Relaxed surfaces of AgInGa14O24 (P1)

Miller indices refer to the conventional cell with roughly a = 7.7 Å, b = 7.8 Å, c = 8.4 Å, alpha = 72.5°, beta = 75.8°, gamma = 66.0°. A slab's termination, or an adsorbate's site, needn't be the most stable one. Unless it was free, the lattice is the bulk crystal's, which may come from another functional.

A (110) slab (2 Ag, 28 Ga, 2 In and 48 O atoms), relaxed in r2SCAN with the first 32 atoms held:
80
Lattice="8.514 0 0 0.454 8.5094 0 0 0 24.7024" pbc="T T F"
Ga 2.281 4.263 10.355
Ga 4.558 6.403 10.398
Ga 6.274 0.02 10.475
Ga 8.576 2.2 10.467
Ga 3.246 1.055 11.223
Ga 5.488 3.166 11.208
Ag 1.43 7.433 11.226
O 5.185 1.239 11.309
O 3.422 3.121 11.305
O 7.415 3.362 11.274
Ga 7.693 5.278 11.256
O 3.578 7.643 11.323
O 5.62 5.242 11.404
O 1.117 5.284 11.35
O 1.218 1.142 11.469
O 7.719 7.306 11.48
O 5.417 3.36 13.222
O 3.047 1.116 13.253
O 7.547 5.456 13.291
O 1.26 7.59 13.344
O 7.546 0.957 13.357
O 1.127 3.076 13.416
O 3.554 5.379 13.368
Ga 5.492 5.43 13.428
O 5.762 7.347 13.419
Ga 0.967 1.152 13.46
In 3.221 3.299 13.476
Ga 7.687 7.542 13.464
Ga 4.157 0 14.242
Ga 6.46 2.167 14.216
Ga 8.612 4.305 14.295
Ga 2.401 6.449 14.3
O 1.081 1.292 7.194
O 7.579 7.46 7.202
O 5.327 0.885 7.278
O 7.762 3.196 7.268
O 3.196 3.385 7.321
O 1.455 5.185 7.292
O 5.389 5.46 7.324
O 3.68 7.294 7.283
In 7.464 1.069 7.434
Ga 1.223 3.237 7.509
Ga 3.427 5.338 7.542
Ga 5.633 7.422 7.527
Ga 2.12 0.036 8.122
Ga 8.774 6.356 8.131
Ga 4.293 2.147 8.195
Ga 6.568 4.3 8.195
O 1.379 7.494 9.069
O 3.172 1.09 9.238
O 5.454 3.199 9.209
O 7.669 5.364 9.256
O 1.186 3.173 9.396
O 3.406 5.363 9.439
O 5.696 7.445 9.417
O 7.501 1.025 9.551
O 5.239 1.171 15.094
O 1.27 5.355 15.243
O 7.49 3.257 15.282
O 3.472 7.529 15.297
O 1.045 1.101 15.486
O 5.513 5.338 15.478
O 7.76 7.484 15.464
O 3.288 3.221 15.639
Ga 8.417 0.04 16.494
Ga 6.629 6.428 16.483
Ga 2.136 2.148 16.581
Ga 4.421 4.311 16.585
Ga 1.253 5.364 17.138
Ga 7.554 3.273 17.157
Ga 3.455 7.463 17.172
O 7.361 1.292 17.444
O 0.991 3.391 17.409
O 7.793 5.24 17.364
O 3.236 5.519 17.414
O 1.48 7.329 17.379
O 5.444 7.552 17.443
O 3.196 0.896 17.531
Ag 5.285 1.109 17.461
O 5.611 3.184 17.535
